Relaxed structures from a DFT study of interstitial Si at the Si core of the basal 90° Shockley partial in SiC (P63mc)

They can include metastable forms and reference structures, such as a clean host or a free molecule. Learned potentials proposed many of the starting structures, and made any amorphous part.

The defect in the dipole's cell (C448Si449), relaxed in r2SCAN:
897
Lattice="19.5527 -20.1928 -1.5565 17.7566 20.1928 1.5522 0 0 12.3107" pbc="T T T"
C 26.236 -2.905 -0.178
Si 8.971 -2.388 -0.184
C 8.885 -5.508 -0.063
Si 24.45 -2.158 -0.084
Si 30.522 -2.074 -0.08
C 17.61 -17.956 -0.012
Si 19.396 -17.337 -0.008
C 19.471 -15.446 -0.01
Si 15.969 -14.77 -0.01
Si 21.256 -14.824 -0.012
C 15.983 -12.888 -0.011
C 21.288 -12.924 -0.015
Si 14.213 -12.266 -0.011
Si 19.516 -12.289 -0.013
Si 24.854 -12.313 -0.022
C 14.203 -10.396 -0.013
C 19.514 -10.401 -0.014
C 24.86 -10.403 -0.018
Si 12.425 -9.789 -0.014
Si 17.736 -9.766 -0.013
Si 23.069 -9.773 -0.016
Si 28.431 -9.759 -0.019
C 12.403 -7.917 -0.019
C 17.703 -7.876 -0.013
C 23.043 -7.876 -0.014
C 28.44 -7.827 -0.016
Si 8.878 -7.357 -0.035
Si 14.16 -7.283 -0.013
Si 19.47 -7.248 -0.013
Si 24.819 -7.238 -0.016
Si 30.235 -7.202 -0.02
C 14.115 -5.407 -0.01
C 19.405 -5.36 -0.013
C 24.755 -5.358 -0.015
C 30.268 -5.278 -0.023
Si 10.637 -4.889 -0.02
Si 5.412 -4.817 -0.022
Si 15.857 -4.749 -0.009
Si 21.165 -4.719 -0.016
Si 26.534 -4.711 -0.038
Si 32.103 -4.685 -0.019
C 10.647 -3.058 -0.009
C 5.497 -2.93 -0.019
C 15.755 -2.858 -0.002
C 21.035 -2.822 -0.025
C 32.257 -2.778 -0.039
Si 13.974 -2.254 0.002
Si 3.801 -2.241 0.01
Si 19.228 -2.202 -0.012
C 13.774 -0.366 0.026
C 19.033 -0.316 -0.006
C 36.04 -0.3 -0.007
C 4.067 -0.348 0.072
Si 5.941 0.242 0.123
Si 11.984 0.229 0.07
Si 27.215 0.567 0.385
Si 9.404 0.204 1.201
C 8.072 -3.031 1.363
Si 25.145 0.348 1.424
C 8.969 2.096 1.413
C 20.253 -17.978 1.535
Si 16.768 -17.306 1.53
C 22.131 -15.467 1.529
C 16.829 -15.419 1.529
Si 23.929 -14.852 1.521
Si 18.603 -14.802 1.529
C 13.332 -12.868 1.529
C 18.63 -12.91 1.527
C 23.957 -12.942 1.52
Si 16.864 -12.273 1.528
Si 22.179 -12.302 1.525
C 11.547 -10.409 1.527
C 16.857 -10.394 1.527
C 22.181 -10.407 1.525
C 27.539 -10.408 1.518
Si 9.769 -9.811 1.524
Si 15.08 -9.773 1.527
Si 20.398 -9.771 1.526
Si 25.757 -9.758 1.521
C 9.759 -7.946 1.511
C 15.051 -7.893 1.525
C 20.366 -7.875 1.527
C 25.752 -7.837 1.523
Si 11.522 -7.327 1.526
Si 16.81 -7.258 1.527
Si 22.138 -7.247 1.525
Si 27.541 -7.176 1.524
C 6.256 -5.461 1.515
C 11.5 -5.466 1.528
C 16.751 -5.374 1.53
C 22.071 -5.357 1.526
C 27.534 -5.226 1.524
Si 8.027 -4.881 1.457
Si 13.23 -4.787 1.528
Si 18.502 -4.73 1.528
Si 23.838 -4.718 1.523
Si 29.394 -4.641 1.524
C 2.903 -2.874 1.541
C 13.156 -2.897 1.54
C 18.383 -2.837 1.531
C 23.675 -2.826 1.523
C 29.777 -2.748 1.537
Si 6.376 -2.361 1.526
Si 11.388 -2.311 1.525
Si 16.587 -2.218 1.539
Si 21.87 -2.187 1.526
Si 33.181 -2.159 1.527
Si 26.327 -2.034 1.453
C 21.663 -0.3 1.529
C 33.407 -0.265 1.506
Si 19.872 0.325 1.538
Si 35.204 0.346 1.527
Si 30.13 0.559 1.541
C 14.376 2.179 1.549
C 19.714 2.217 1.541
Si 5.193 2.797 1.544
Si 10.752 2.759 1.514
Si 16.148 2.821 1.545
Si 21.462 2.86 1.541
Si 31.931 2.958 1.545
C 5.257 4.697 1.534
C 10.689 4.662 1.529
C 16.065 4.713 1.542
C 21.394 4.744 1.546
C 31.96 4.824 1.545
Si 7.062 5.309 1.507
Si 12.47 5.318 1.538
Si 17.837 5.353 1.542
C 7.08 7.23 1.524
C 12.444 7.229 1.539
C 17.798 7.249 1.543
C 23.119 7.271 1.548
C 28.426 7.324 1.544
Si 10.656 7.857 1.535
Si 16.014 7.869 1.542
Si 21.343 7.879 1.545
Si 26.65 7.911 1.549
C 10.658 9.777 1.538
C 16.008 9.765 1.543
C 21.329 9.758 1.543
C 26.641 9.772 1.539
Si 14.231 10.404 1.542
Si 19.56 10.391 1.543
Si 24.865 10.376 1.541
C 24.863 12.245 1.535
C 14.254 12.312 1.544
C 19.574 12.282 1.544
Si 16.045 12.929 1.544
Si 21.349 12.893 1.542
C 16.106 14.824 1.547
C 21.393 14.776 1.543
Si 17.904 15.448 1.548
Si 16.289 17.998 1.548
Si 28.385 -1.684 1.605
C 11.15 -0.421 1.591
C 1.363 -0.317 1.552
C 16.375 -0.331 1.557
Si 3.168 0.302 1.568
Si 14.559 0.285 1.582
C 3.368 2.193 1.551
C 24.927 2.301 1.564
C 30.178 2.4 1.559
Si 26.661 2.968 1.607
C 26.67 4.833 1.577
Si 23.15 5.388 1.553
Si 28.429 5.461 1.55
C 18.029 17.344 1.554
C 6.75 -0.525 1.758
C 28.416 0.066 1.765
C 8.279 -0.529 2.471
Si 8.807 -2.36 2.905
Si 8.878 -7.344 3.045
C 8.874 -5.484 3.02
Si 10.611 -4.833 3.049
C 24.32 -0.248 3.043
C 30.907 -0.199 3.047
Si 7.947 2.72 2.971
C 7.959 4.643 3.025
C 17.604 -17.957 3.072
Si 19.391 -17.337 3.073
C 19.467 -15.446 3.069
Si 15.966 -14.772 3.069
Si 21.253 -14.823 3.067
C 15.983 -12.89 3.067
C 21.286 -12.924 3.065
Si 14.213 -12.27 3.07
Si 19.514 -12.289 3.067
Si 24.857 -12.313 3.056
C 14.204 -10.401 3.068
C 19.514 -10.401 3.067
C 24.862 -10.402 3.06
Si 12.428 -9.794 3.065
Si 17.735 -9.767 3.068
Si 23.074 -9.768 3.063
Si 28.431 -9.756 3.058
C 12.409 -7.927 3.059
C 17.703 -7.877 3.067
C 23.052 -7.865 3.063
C 28.439 -7.822 3.063
Si 14.162 -7.284 3.063
Si 19.469 -7.248 3.067
Si 24.831 -7.221 3.061
Si 30.235 -7.2 3.068
C 14.118 -5.408 3.063
C 19.404 -5.36 3.069
C 24.778 -5.328 3.061
C 30.269 -5.275 3.074
Si 5.412 -4.823 3.065
Si 15.856 -4.747 3.069
Si 21.164 -4.719 3.067
Si 26.559 -4.665 3.083
Si 32.111 -4.692 3.075
C 5.503 -2.944 3.073
C 10.57 -2.938 3.055
C 15.751 -2.854 3.076
C 21.03 -2.825 3.072
C 32.287 -2.796 3.102
Si 3.796 -2.25 3.081
Si 13.965 -2.248 3.084
Si 19.226 -2.202 3.073
Si 24.502 -2.135 3.097
Si 30.577 -2.074 3.124
C 3.983 -0.352 3.11
C 13.688 -0.365 3.139
C 19.023 -0.317 3.072
C 36.031 -0.297 3.081
Si 5.774 0.24 3.146
Si 0.53 0.323 3.096
Si 17.23 0.31 3.085
Si 22.512 0.36 3.059
Si 32.642 0.391 3.072
C 6.077 2.131 3.067
C 11.66 2.121 3.085
C 17.061 2.204 3.081
C 22.341 2.245 3.083
C 32.756 2.282 3.083
Si 2.505 2.831 3.094
Si 13.45 2.784 3.088
Si 18.818 2.84 3.079
Si 24.078 2.899 3.087
Si 29.314 3.038 3.1
C 13.376 4.683 3.079
C 18.738 4.728 3.081
C 24.034 4.782 3.1
C 29.317 4.878 3.088
Si 9.762 5.281 3.063
Si 15.156 5.336 3.081
Si 20.5 5.368 3.083
Si 25.782 5.435 3.108
Si 31.089 5.457 3.084
C 9.76 7.211 3.073
C 15.122 7.24 3.081
C 20.463 7.257 3.083
C 25.77 7.304 3.092
Si 7.98 7.864 3.067
Si 13.334 7.863 3.08
Si 18.684 7.874 3.082
Si 23.994 7.894 3.086
Si 29.311 7.922 3.083
C 13.333 9.77 3.081
C 18.673 9.762 3.082
C 23.982 9.762 3.08
Si 11.554 10.423 3.078
Si 16.901 10.397 3.081
Si 22.211 10.383 3.081
C 11.571 12.349 3.08
C 16.922 12.297 3.083
C 22.216 12.264 3.08
Si 18.704 12.914 3.083
Si 23.989 12.863 3.074
Si 13.371 12.954 3.081
C 18.761 14.805 3.086
C 13.424 14.859 3.083
Si 20.547 15.424 3.084
Si 15.24 15.469 3.086
C 15.372 17.368 3.088
Si 18.931 17.979 3.095
C 26.318 -2.81 3.2
Si 11.814 0.22 3.186
C 27.561 2.414 3.166
Si 27.948 0.638 3.504
Si 8.342 0.213 4.292
C 8.059 -3.01 4.496
Si 30.026 0.568 4.505
C 8.8 2.082 4.502
C 20.251 -17.978 4.61
C 22.131 -15.465 4.604
C 16.817 -15.431 4.608
Si 18.596 -14.808 4.609
Si 23.928 -14.85 4.596
C 13.325 -12.886 4.608
C 18.626 -12.914 4.606
C 23.956 -12.94 4.595
Si 16.86 -12.279 4.608
Si 22.18 -12.299 4.602
C 11.547 -10.41 4.604
C 16.855 -10.397 4.607
C 22.185 -10.401 4.604
C 27.538 -10.407 4.594
Si 9.77 -9.812 4.599
Si 15.079 -9.773 4.606
Si 20.401 -9.766 4.604
Si 25.756 -9.756 4.599
C 9.76 -7.949 4.584
C 15.05 -7.891 4.604
C 20.374 -7.869 4.605
C 25.752 -7.834 4.601
Si 11.52 -7.324 4.589
Si 16.809 -7.257 4.606
Si 22.148 -7.235 4.603
Si 27.539 -7.182 4.607
C 6.257 -5.468 4.597
C 11.497 -5.46 4.581
C 16.75 -5.374 4.608
C 22.088 -5.342 4.606
C 27.528 -5.253 4.614
Si 8.019 -4.872 4.556
Si 13.235 -4.798 4.602
Si 18.501 -4.73 4.608
Si 23.857 -4.684 4.605
Si 29.336 -4.6 4.592
C 2.905 -2.869 4.622
C 13.169 -2.919 4.611
C 18.38 -2.837 4.612
C 23.689 -2.789 4.638
C 29.357 -2.618 4.567
Si 11.406 -2.364 4.625
Si 6.381 -2.301 4.608
Si 16.587 -2.218 4.616
Si 21.872 -2.181 4.619
Si 33.191 -2.165 4.632
Si 27.317 -2.065 4.634
C 1.379 -0.318 4.644
C 16.389 -0.331 4.623
C 21.652 -0.299 4.59
C 33.413 -0.272 4.626
Si 14.584 0.288 4.64
Si 19.865 0.325 4.607
Si 35.201 0.345 4.628
Si 25.093 0.385 4.594
C 3.382 2.188 4.636
C 14.392 2.181 4.622
C 19.71 2.218 4.618
C 24.965 2.282 4.633
C 30.176 2.416 4.63
Si 10.683 2.686 4.598
Si 5.213 2.782 4.628
Si 16.156 2.825 4.621
Si 21.457 2.861 4.618
Si 31.924 2.956 4.624
C 10.656 4.622 4.609
C 5.264 4.687 4.615
C 16.07 4.714 4.619
C 21.392 4.746 4.623
C 31.958 4.824 4.621
Si 7.069 5.295 4.586
Si 12.453 5.298 4.615
Si 17.84 5.354 4.62
Si 23.143 5.402 4.626
Si 28.43 5.456 4.636
C 7.083 7.223 4.602
C 12.436 7.219 4.616
C 17.799 7.25 4.621
C 23.116 7.28 4.625
C 28.427 7.321 4.626
Si 10.653 7.858 4.612
Si 16.015 7.87 4.619
Si 21.341 7.882 4.623
Si 26.65 7.91 4.628
C 10.657 9.778 4.615
C 16.008 9.766 4.62
C 21.328 9.76 4.62
C 26.641 9.77 4.617
Si 14.232 10.406 4.619
Si 19.559 10.391 4.621
Si 24.866 10.378 4.618
C 24.864 12.249 4.612
C 14.254 12.315 4.62
C 19.573 12.282 4.622
Si 16.046 12.93 4.622
Si 21.348 12.892 4.62
C 16.106 14.826 4.625
C 21.392 14.774 4.621
Si 17.904 15.449 4.627
C 18.028 17.348 4.634
Si 16.286 17.998 4.635
C 6.599 -0.405 4.687
Si 3.196 0.297 4.668
Si 26.673 2.984 4.683
C 26.666 4.84 4.656
C 11.018 -0.534 4.835
C 26.889 -0.226 4.756
C 9.479 -0.556 5.514
Si 8.971 -2.388 5.971
C 17.6 -17.963 6.144
Si 19.39 -17.341 6.148
C 19.467 -15.449 6.146
Si 15.948 -14.792 6.146
Si 21.254 -14.825 6.144
C 15.973 -12.903 6.144
C 21.286 -12.924 6.142
Si 14.207 -12.273 6.145
Si 19.514 -12.289 6.143
Si 24.855 -12.311 6.133
C 14.201 -10.401 6.143
C 19.515 -10.399 6.143
C 24.862 -10.4 6.137
Si 12.425 -9.79 6.142
Si 17.736 -9.766 6.144
Si 23.079 -9.759 6.14
Si 28.432 -9.761 6.135
C 12.403 -7.918 6.136
C 17.706 -7.876 6.144
C 23.064 -7.849 6.141
C 28.44 -7.833 6.139
Si 8.878 -7.358 6.12
Si 14.159 -7.283 6.142
Si 19.472 -7.246 6.144
Si 24.847 -7.201 6.139
Si 30.232 -7.201 6.132
C 8.885 -5.508 6.092
C 14.114 -5.407 6.145
C 19.408 -5.358 6.146
C 24.811 -5.289 6.142
C 30.26 -5.28 6.125
Si 10.637 -4.889 6.136
Si 5.412 -4.817 6.134
Si 15.855 -4.749 6.147
Si 21.169 -4.713 6.145
Si 32.087 -4.685 6.141
C 10.647 -3.058 6.145
C 5.499 -2.931 6.136
C 32.179 -2.776 6.136
Si 30.382 -2.099 6.124
C 24.223 -0.266 6.105
C 30.677 -0.21 6.095
Si 22.473 0.343 6.128
Si 32.531 0.38 6.136
C 11.686 2.122 6.141
Si 7.958 2.724 6.09
C 7.963 4.646 6.124
Si 9.762 5.285 6.143
C 9.761 7.214 6.15
Si 7.98 7.865 6.143
Si 26.604 -4.619 6.17
C 15.75 -2.858 6.153
C 21.027 -2.82 6.154
C 26.549 -2.682 6.226
Si 13.972 -2.254 6.156
Si 3.803 -2.241 6.166
Si 19.223 -2.202 6.154
Si 24.596 -2.122 6.158
C 13.773 -0.366 6.181
C 4.069 -0.348 6.227
C 19.03 -0.315 6.157
C 36.042 -0.302 6.158
Si 11.984 0.229 6.225
Si 0.525 0.324 6.172
Si 17.223 0.31 6.168
C 6.108 2.139 6.183
C 17.06 2.204 6.163
C 22.345 2.24 6.152
C 27.527 2.348 6.226
C 32.722 2.264 6.161
Si 2.502 2.834 6.169
Si 13.461 2.796 6.152
Si 18.819 2.838 6.16
Si 24.069 2.924 6.156
Si 34.504 2.873 6.162
Si 29.28 2.954 6.18
C 13.381 4.69 6.154
C 18.739 4.727 6.16
C 24.031 4.794 6.163
C 29.3 4.825 6.172
Si 15.159 5.339 6.156
Si 20.501 5.367 6.162
Si 25.784 5.438 6.187
Si 31.071 5.431 6.162
C 15.123 7.241 6.157
C 20.463 7.257 6.162
C 25.77 7.305 6.171
Si 13.335 7.862 6.154
Si 18.684 7.874 6.16
Si 23.993 7.894 6.165
Si 29.311 7.921 6.162
C 13.334 9.769 6.156
C 18.673 9.762 6.16
C 23.982 9.762 6.158
Si 11.555 10.418 6.155
Si 16.9 10.397 6.159
Si 22.211 10.383 6.159
C 11.575 12.339 6.157
C 16.921 12.297 6.161
C 22.217 12.263 6.158
Si 13.373 12.95 6.162
Si 18.704 12.915 6.161
Si 23.99 12.86 6.153
C 13.428 14.85 6.168
C 18.761 14.806 6.164
Si 20.547 15.426 6.163
Si 15.242 15.466 6.168
C 15.38 17.364 6.181
Si 18.933 17.979 6.177
Si 5.942 0.242 6.278
Si 27.17 0.529 6.516
Si 9.404 0.204 7.356
C 8.073 -3.031 7.519
Si 8.028 -4.881 7.612
Si 25.076 0.519 7.559
C 8.969 2.096 7.568
C 20.252 -17.98 7.688
C 22.131 -15.468 7.684
C 16.818 -15.43 7.683
Si 23.929 -14.852 7.676
Si 18.595 -14.807 7.682
C 13.328 -12.88 7.684
C 18.626 -12.913 7.681
C 23.957 -12.941 7.674
Si 16.859 -12.28 7.681
Si 22.181 -12.298 7.678
C 11.547 -10.411 7.682
C 16.855 -10.399 7.68
C 22.186 -10.398 7.679
C 27.538 -10.41 7.672
Si 9.769 -9.811 7.68
Si 15.079 -9.775 7.681
Si 20.403 -9.765 7.681
Si 25.757 -9.757 7.675
C 9.759 -7.947 7.667
C 15.05 -7.894 7.679
C 20.377 -7.866 7.681
C 25.755 -7.834 7.678
Si 11.521 -7.327 7.681
Si 16.809 -7.258 7.682
Si 22.153 -7.23 7.68
Si 27.543 -7.19 7.68
C 6.257 -5.462 7.671
C 11.499 -5.466 7.684
C 16.749 -5.375 7.684
C 22.095 -5.336 7.681
C 27.548 -5.268 7.686
Si 13.229 -4.787 7.683
Si 18.498 -4.73 7.683
Si 23.869 -4.681 7.68
Si 29.379 -4.654 7.681
C 2.906 -2.876 7.697
C 13.155 -2.897 7.695
C 18.368 -2.838 7.685
C 23.742 -2.789 7.678
C 29.454 -2.755 7.683
Si 6.377 -2.361 7.681
Si 11.387 -2.311 7.68
Si 16.579 -2.218 7.694
Si 21.899 -2.183 7.682
Si 33.132 -2.169 7.684
Si 27.649 -2.091 7.745
C 11.15 -0.421 7.746
C 1.368 -0.319 7.708
C 16.372 -0.331 7.714
C 21.679 -0.298 7.687
C 33.386 -0.277 7.663
Si 3.17 0.301 7.724
Si 14.557 0.285 7.738
Si 19.878 0.324 7.696
Si 35.188 0.34 7.684
Si 29.939 0.4 7.687
C 3.369 2.193 7.707
C 14.376 2.179 7.704
C 19.721 2.217 7.698
C 30.097 2.292 7.717
C 24.918 2.373 7.71
Si 5.194 2.796 7.699
Si 10.752 2.759 7.67
Si 16.148 2.822 7.7
Si 21.469 2.857 7.698
Si 31.873 2.9 7.702
C 5.257 4.697 7.69
C 10.689 4.662 7.684
C 16.065 4.713 7.697
C 21.396 4.742 7.702
C 26.671 4.836 7.733
C 31.93 4.784 7.7
Si 7.063 5.309 7.662
Si 12.47 5.318 7.693
Si 17.837 5.353 7.698
Si 23.149 5.393 7.71
Si 28.429 5.457 7.707
C 7.08 7.231 7.679
C 12.444 7.229 7.694
C 17.798 7.249 7.698
C 23.119 7.273 7.705
C 28.427 7.321 7.7
Si 10.656 7.857 7.691
Si 16.014 7.869 7.697
Si 21.343 7.88 7.701
Si 26.65 7.912 7.706
C 10.658 9.776 7.693
C 16.008 9.764 7.698
C 21.329 9.759 7.698
C 26.642 9.772 7.695
Si 14.231 10.403 7.697
Si 19.56 10.391 7.698
Si 24.865 10.376 7.696
C 24.863 12.244 7.69
C 14.254 12.31 7.7
C 19.574 12.282 7.699
Si 16.045 12.927 7.701
Si 21.349 12.893 7.697
C 16.106 14.822 7.706
C 21.394 14.775 7.698
Si 17.904 15.447 7.706
C 18.029 17.343 7.715
Si 16.288 17.996 7.716
Si 26.671 2.978 7.764
C 6.75 -0.525 7.913
C 28.165 -0.24 7.888
C 8.279 -0.529 8.627
Si 8.807 -2.36 9.061
Si 7.947 2.72 9.126
C 17.602 -17.959 9.219
Si 19.39 -17.338 9.223
C 19.467 -15.447 9.221
Si 15.963 -14.775 9.223
Si 21.253 -14.823 9.219
C 15.982 -12.893 9.223
C 21.286 -12.924 9.216
Si 14.212 -12.272 9.223
Si 19.514 -12.289 9.219
Si 24.857 -12.314 9.21
C 14.204 -10.402 9.221
C 19.514 -10.399 9.218
C 24.863 -10.404 9.213
Si 12.428 -9.795 9.22
Si 17.736 -9.767 9.219
Si 23.078 -9.762 9.217
Si 28.433 -9.764 9.212
C 12.409 -7.928 9.214
C 17.704 -7.877 9.22
C 23.063 -7.852 9.219
C 28.441 -7.84 9.216
Si 8.878 -7.344 9.201
Si 14.162 -7.284 9.217
Si 19.47 -7.247 9.22
Si 24.846 -7.207 9.218
Si 30.232 -7.204 9.225
C 8.874 -5.484 9.175
C 14.117 -5.408 9.218
C 19.405 -5.36 9.22
C 24.812 -5.297 9.215
C 30.261 -5.284 9.235
Si 5.413 -4.823 9.22
Si 10.611 -4.833 9.204
Si 15.854 -4.748 9.223
Si 21.164 -4.717 9.216
Si 32.092 -4.693 9.227
Si 26.606 -4.63 9.215
C 5.504 -2.945 9.228
C 10.57 -2.938 9.211
C 15.747 -2.855 9.232
C 21.015 -2.826 9.202
C 32.194 -2.795 9.235
C 26.555 -2.695 9.2
Si 3.798 -2.251 9.236
Si 13.963 -2.248 9.24
Si 19.219 -2.204 9.217
Si 24.638 -2.132 9.185
Si 30.414 -2.106 9.227
C 19.025 -0.318 9.225
C 36.031 -0.301 9.229
C 24.411 -0.247 9.162
C 30.836 -0.243 9.178
Si 0.529 0.322 9.248
Si 17.231 0.311 9.239
Si 22.546 0.351 9.208
Si 32.585 0.368 9.209
C 6.078 2.13 9.222
C 11.659 2.121 9.24
C 17.063 2.204 9.236
C 22.356 2.239 9.24
C 32.729 2.261 9.233
Si 2.505 2.83 9.248
Si 13.449 2.784 9.244
Si 18.821 2.84 9.234
Si 34.505 2.875 9.233
C 7.959 4.643 9.18
C 13.376 4.683 9.235
C 18.739 4.728 9.236
C 29.307 4.851 9.241
Si 9.762 5.281 9.219
Si 15.156 5.336 9.237
Si 20.502 5.367 9.24
Si 31.077 5.44 9.239
C 9.76 7.211 9.228
C 15.122 7.24 9.236
C 20.463 7.256 9.239
C 25.771 7.304 9.247
Si 7.979 7.863 9.221
Si 13.334 7.862 9.235
Si 18.684 7.874 9.237
Si 23.994 7.893 9.244
Si 29.311 7.919 9.238
C 13.332 9.77 9.236
C 18.673 9.761 9.237
C 23.982 9.761 9.236
Si 11.554 10.422 9.233
Si 16.901 10.396 9.237
Si 22.212 10.383 9.237
C 11.569 12.348 9.234
C 16.923 12.295 9.238
C 22.217 12.264 9.235
Si 18.704 12.913 9.239
Si 23.989 12.862 9.229
Si 13.369 12.953 9.236
C 18.763 14.803 9.242
C 13.417 14.856 9.238
Si 20.548 15.423 9.24
Si 15.232 15.468 9.241
C 15.345 17.368 9.244
C 3.985 -0.352 9.266
C 13.686 -0.365 9.295
Si 5.775 0.239 9.301
Si 11.813 0.22 9.342
C 27.54 2.361 9.313
Si 24.078 2.914 9.266
Si 29.287 3 9.253
C 24.035 4.788 9.26
Si 25.786 5.437 9.266
Si 18.935 17.977 9.251
Si 27.889 0.544 9.617
Si 8.342 0.213 10.448
Si 29.998 0.556 10.639
C 23.957 -12.94 10.749
C 9.76 -7.949 10.74
Si 11.52 -7.324 10.744
C 11.497 -5.46 10.737
Si 8.019 -4.872 10.711
Si 23.85 -4.694 10.743
C 8.059 -3.01 10.651
C 23.67 -2.799 10.677
Si 21.868 -2.184 10.725
Si 33.184 -2.167 10.744
C 21.669 -0.299 10.732
C 8.8 2.082 10.657
Si 7.07 5.295 10.742
C 20.251 -17.977 10.762
Si 16.761 -17.311 10.76
C 22.131 -15.465 10.758
C 16.825 -15.424 10.761
Si 23.928 -14.85 10.751
Si 18.601 -14.805 10.761
C 13.329 -12.876 10.763
C 18.63 -12.911 10.759
Si 16.864 -12.274 10.76
Si 22.18 -12.301 10.754
C 11.547 -10.41 10.759
C 16.857 -10.394 10.759
C 22.183 -10.404 10.753
C 27.538 -10.41 10.75
Si 9.77 -9.812 10.755
Si 15.08 -9.772 10.759
Si 20.4 -9.768 10.757
Si 25.755 -9.761 10.752
C 15.05 -7.891 10.758
C 20.371 -7.871 10.758
C 25.75 -7.843 10.756
Si 16.809 -7.258 10.759
Si 22.144 -7.239 10.757
Si 27.54 -7.197 10.75
C 6.257 -5.468 10.752
C 16.75 -5.374 10.761
C 22.081 -5.347 10.754
C 27.529 -5.28 10.752
Si 13.236 -4.799 10.757
Si 18.5 -4.731 10.76
Si 29.333 -4.61 10.767
C 2.905 -2.869 10.776
C 13.169 -2.919 10.768
C 18.379 -2.838 10.762
C 29.348 -2.632 10.795
Si 11.406 -2.365 10.781
Si 6.381 -2.301 10.764
Si 16.587 -2.218 10.769
Si 27.303 -2.104 10.825
C 6.599 -0.405 10.843
C 1.38 -0.318 10.796
C 16.389 -0.332 10.777
C 33.405 -0.274 10.754
Si 3.196 0.297 10.822
Si 14.584 0.287 10.794
Si 19.874 0.325 10.755
Si 35.196 0.344 10.768
Si 25.121 0.374 10.774
C 3.382 2.187 10.79
C 14.392 2.181 10.777
C 19.714 2.217 10.771
C 24.972 2.271 10.798
C 30.165 2.403 10.779
Si 10.683 2.686 10.753
Si 5.214 2.782 10.782
Si 16.156 2.824 10.775
Si 21.462 2.858 10.777
Si 31.916 2.949 10.774
Si 26.683 2.97 10.838
C 10.657 4.622 10.764
C 5.264 4.687 10.769
C 16.07 4.714 10.774
C 21.394 4.743 10.778
C 26.67 4.831 10.807
C 31.954 4.818 10.776
Si 12.453 5.298 10.77
Si 17.84 5.354 10.775
Si 23.146 5.398 10.791
Si 28.431 5.452 10.789
C 7.083 7.222 10.757
C 12.437 7.218 10.772
C 17.799 7.249 10.776
C 23.117 7.277 10.783
C 28.428 7.318 10.779
Si 10.655 7.856 10.768
Si 16.015 7.869 10.775
Si 21.342 7.881 10.778
Si 26.65 7.909 10.784
C 10.659 9.774 10.77
C 16.008 9.765 10.775
C 21.328 9.759 10.776
C 26.641 9.769 10.772
Si 14.231 10.405 10.774
Si 19.559 10.39 10.776
Si 24.867 10.378 10.773
C 24.864 12.249 10.767
C 14.254 12.313 10.774
C 19.574 12.281 10.777
Si 16.045 12.928 10.776
Si 21.349 12.892 10.775
C 16.105 14.823 10.777
C 21.393 14.773 10.777
Si 17.904 15.448 10.78
C 18.027 17.347 10.784
Si 16.283 17.996 10.779
C 11.018 -0.534 10.991
C 26.903 -0.26 10.982
C 9.479 -0.556 11.669
C 24.204 -0.287 12.238
C 30.728 -0.176 12.24
Si 7.958 2.724 12.245
Si 0.524 0.325 12.322
Si 17.225 0.31 12.319
Si 22.474 0.348 12.286
Si 32.568 0.395 12.273
C 6.108 2.139 12.338
C 11.686 2.122 12.296
C 17.06 2.203 12.316
C 22.339 2.24 12.312
C 32.742 2.279 12.31
Si 2.502 2.834 12.322
Si 13.462 2.796 12.307
Si 18.819 2.838 12.313
Si 24.081 2.891 12.338
Si 29.3 2.981 12.33
C 7.963 4.646 12.279
C 13.381 4.69 12.31
C 18.738 4.726 12.314
C 24.035 4.776 12.323
C 29.31 4.844 12.325
Si 9.762 5.285 12.298
Si 15.159 5.339 12.311
Si 20.501 5.366 12.317
Si 25.784 5.43 12.341
Si 31.08 5.444 12.317
C 9.761 7.213 12.305
C 15.124 7.241 12.313
C 20.463 7.256 12.317
C 25.77 7.3 12.325
Si 7.98 7.864 12.299
Si 13.335 7.861 12.31
Si 18.684 7.874 12.315
Si 23.995 7.893 12.32
Si 29.311 7.922 12.316
C 13.334 9.768 12.311
C 18.673 9.761 12.315
C 23.983 9.761 12.313
Si 11.555 10.417 12.311
Si 16.9 10.397 12.314
Si 22.212 10.382 12.314
C 11.575 12.338 12.314
C 16.921 12.296 12.316
C 22.217 12.263 12.313
Si 13.373 12.949 12.315
Si 18.704 12.914 12.316
Si 23.99 12.86 12.308
C 13.428 14.849 12.316
C 18.761 14.805 12.318
Si 20.547 15.426 12.318
Si 15.241 15.466 12.316
C 15.375 17.364 12.314
Si 18.933 17.979 12.328
C 27.555 2.376 12.38
